Relaxed surfaces of ZnRh2Be2 (I4/mmm)

Miller indices refer to the conventional cell with roughly a = 2.8 Å, c = 14.0 Å. A slab's termination, or an adsorbate's site, needn't be the most stable one. Unless it was free, the lattice is the bulk crystal's, which may come from another functional.

A (001) slab (4 Be, 4 Rh and 2 Zn atoms), relaxed in r2SCAN:
10
Lattice="2.8626 0 0 0 2.8626 0 0 0 26.8449" pbc="T T F"
Be 0 0 7.367
Rh 1.431 1.431 8.328
Zn 0 0 10.005
Rh 1.431 1.431 11.659
Be 0 0 12.844
Be 1.431 1.431 14.001
Rh 0 0 15.186
Zn 1.431 1.431 16.84
Rh 0 0 18.517
Be 1.431 1.431 19.478

A (001) slab with H added as an adsorbate (16 Be, 1 H, 16 Rh and 8 Zn atoms), relaxed in r2SCAN with the first 28 atoms held:
41
Lattice="5.7252 0 0 0 5.7252 0 0 0 26.8449" pbc="T T F"
Be 0 0 6.117
Be 2.863 0 6.117
Be 0 2.863 6.117
Be 2.863 2.863 6.117
Rh 1.431 1.431 7.078
Rh 4.294 1.431 7.078
Rh 1.431 4.294 7.078
Rh 4.294 4.294 7.078
Zn 0 0 8.755
Zn 2.863 0 8.755
Zn 0 2.863 8.755
Zn 2.863 2.863 8.755
Rh 1.431 1.431 10.409
Rh 4.294 1.431 10.409
Rh 1.431 4.294 10.409
Rh 4.294 4.294 10.409
Be 0 0 11.594
Be 2.863 0 11.594
Be 0 2.863 11.594
Be 2.863 2.863 11.594
Be 1.431 1.431 12.751
Be 4.294 1.431 12.751
Be 1.431 4.294 12.751
Be 4.294 4.294 12.751
Rh 0 0 13.936
Rh 2.863 0 13.936
Rh 0 2.863 13.936
Rh 2.863 2.863 13.936
Zn 1.404 1.431 15.583
Zn 4.322 1.431 15.583
Zn 1.384 4.294 15.584
Zn 4.341 4.294 15.584
Rh 2.863 2.892 17.191
Rh 2.863 5.696 17.191
Rh 0 0.008 17.379
Rh 0 2.854 17.379
Be 1.62 1.431 18.217
Be 4.105 1.431 18.217
Be 1.48 4.294 18.251
Be 4.245 4.294 18.251
H 0 1.431 18.499

A (001) slab with H added as an adsorbate (16 Be, 1 H, 16 Rh and 8 Zn atoms), relaxed in r2SCAN with the first 28 atoms held:
41
Lattice="5.7252 0 0 0 5.7252 0 0 0 26.8449" pbc="T T F"
Be 0 0 6.117
Be 2.863 0 6.117
Be 0 2.863 6.117
Be 2.863 2.863 6.117
Rh 1.431 1.431 7.078
Rh 4.294 1.431 7.078
Rh 1.431 4.294 7.078
Rh 4.294 4.294 7.078
Zn 0 0 8.755
Zn 2.863 0 8.755
Zn 0 2.863 8.755
Zn 2.863 2.863 8.755
Rh 1.431 1.431 10.409
Rh 4.294 1.431 10.409
Rh 1.431 4.294 10.409
Rh 4.294 4.294 10.409
Be 0 0 11.594
Be 2.863 0 11.594
Be 0 2.863 11.594
Be 2.863 2.863 11.594
Be 1.431 1.431 12.751
Be 4.294 1.431 12.751
Be 1.431 4.294 12.751
Be 4.294 4.294 12.751
Rh 0 0 13.936
Rh 2.863 0 13.936
Rh 0 2.863 13.936
Rh 2.863 2.863 13.936
Zn 1.415 1.415 15.58
Zn 4.311 1.415 15.58
Zn 1.415 4.311 15.58
Zn 4.31 4.31 15.58
Rh 2.863 0 17.238
Rh 0 2.863 17.238
Rh 2.863 2.863 17.205
Rh 0.001 0.001 17.414
Be 1.478 1.478 18.215
Be 4.247 1.478 18.214
Be 1.478 4.247 18.214
Be 4.247 4.247 18.214
H 0.02 0.02 19.002

A (001) slab with CO added as an adsorbate (16 Be, 1 C, 1 O, 16 Rh and 8 Zn atoms), relaxed in r2SCAN with the first 28 atoms held:
42
Lattice="5.7252 0 0 0 5.7252 0 0 0 26.8449" pbc="T T F"
Be 0 0 6.117
Be 2.863 0 6.117
Be 0 2.863 6.117
Be 2.863 2.863 6.117
Rh 1.431 1.431 7.078
Rh 4.294 1.431 7.078
Rh 1.431 4.294 7.078
Rh 4.294 4.294 7.078
Zn 0 0 8.755
Zn 2.863 0 8.755
Zn 0 2.863 8.755
Zn 2.863 2.863 8.755
Rh 1.431 1.431 10.409
Rh 4.294 1.431 10.409
Rh 1.431 4.294 10.409
Rh 4.294 4.294 10.409
Be 0 0 11.594
Be 2.863 0 11.594
Be 0 2.863 11.594
Be 2.863 2.863 11.594
Be 1.431 1.431 12.751
Be 4.294 1.431 12.751
Be 1.431 4.294 12.751
Be 4.294 4.294 12.751
Rh 0 0 13.936
Rh 2.863 0 13.936
Rh 0 2.863 13.936
Rh 2.863 2.863 13.936
Zn 1.388 1.388 15.578
Zn 4.337 1.388 15.578
Zn 1.388 4.337 15.578
Zn 4.337 4.337 15.578
Rh 2.863 2.862 17.094
Rh 2.863 0 17.236
Rh 0 2.862 17.236
Rh 0 0 17.76
Be 1.562 1.562 18.215
Be 4.163 1.562 18.215
Be 1.563 4.162 18.214
Be 4.163 4.163 18.215
C 0.005 5.72 19.591
O 0.007 5.716 20.747

A (001) slab with CO added as an adsorbate (16 Be, 1 C, 1 O, 16 Rh and 8 Zn atoms), relaxed in r2SCAN with the first 28 atoms held:
42
Lattice="5.7252 0 0 0 5.7252 0 0 0 26.8449" pbc="T T F"
Be 0 0 6.117
Be 2.863 0 6.117
Be 0 2.863 6.117
Be 2.863 2.863 6.117
Rh 1.431 1.431 7.078
Rh 4.294 1.431 7.078
Rh 1.431 4.294 7.078
Rh 4.294 4.294 7.078
Zn 0 0 8.755
Zn 2.863 0 8.755
Zn 0 2.863 8.755
Zn 2.863 2.863 8.755
Rh 1.431 1.431 10.409
Rh 4.294 1.431 10.409
Rh 1.431 4.294 10.409
Rh 4.294 4.294 10.409
Be 0 0 11.594
Be 2.863 0 11.594
Be 0 2.863 11.594
Be 2.863 2.863 11.594
Be 1.431 1.431 12.751
Be 4.294 1.431 12.751
Be 1.431 4.294 12.751
Be 4.294 4.294 12.751
Rh 0 0 13.936
Rh 2.863 0 13.936
Rh 0 2.863 13.936
Rh 2.863 2.863 13.936
Zn 1.394 1.431 15.581
Zn 4.338 1.431 15.573
Zn 1.389 4.294 15.587
Zn 4.337 4.294 15.573
Rh 2.876 0.002 17.163
Rh 2.876 2.861 17.163
Rh 0.021 0.028 17.418
Rh 0.021 2.835 17.418
Be 1.563 4.294 18.198
Be 4.189 4.294 18.182
Be 4.105 1.431 18.34
Be 1.817 1.431 18.51
C 5.721 1.431 18.938
O 0.879 1.431 19.845

A (001) slab (16 Be, 16 Rh and 8 Zn atoms), relaxed in r2SCAN with the first 28 atoms held:
40
Lattice="5.7252 0 0 0 5.7252 0 0 0 26.8449" pbc="T T F"
Be 0 0 6.117
Be 2.863 0 6.117
Be 0 2.863 6.117
Be 2.863 2.863 6.117
Rh 1.431 1.431 7.078
Rh 4.294 1.431 7.078
Rh 1.431 4.294 7.078
Rh 4.294 4.294 7.078
Zn 0 0 8.755
Zn 2.863 0 8.755
Zn 0 2.863 8.755
Zn 2.863 2.863 8.755
Rh 1.431 1.431 10.409
Rh 4.294 1.431 10.409
Rh 1.431 4.294 10.409
Rh 4.294 4.294 10.409
Be 0 0 11.594
Be 2.863 0 11.594
Be 0 2.863 11.594
Be 2.863 2.863 11.594
Be 1.431 1.431 12.751
Be 4.294 1.431 12.751
Be 1.431 4.294 12.751
Be 4.294 4.294 12.751
Rh 0 0 13.936
Rh 2.863 0 13.936
Rh 0 2.863 13.936
Rh 2.863 2.863 13.936
Zn 1.431 1.431 15.589
Zn 4.294 1.431 15.589
Zn 1.431 4.294 15.589
Zn 4.294 4.294 15.589
Rh 0 0 17.264
Rh 2.863 0 17.263
Rh 0 2.862 17.263
Rh 2.863 2.862 17.262
Be 1.432 1.432 18.226
Be 4.294 1.431 18.227
Be 1.432 4.293 18.226
Be 4.293 4.293 18.226
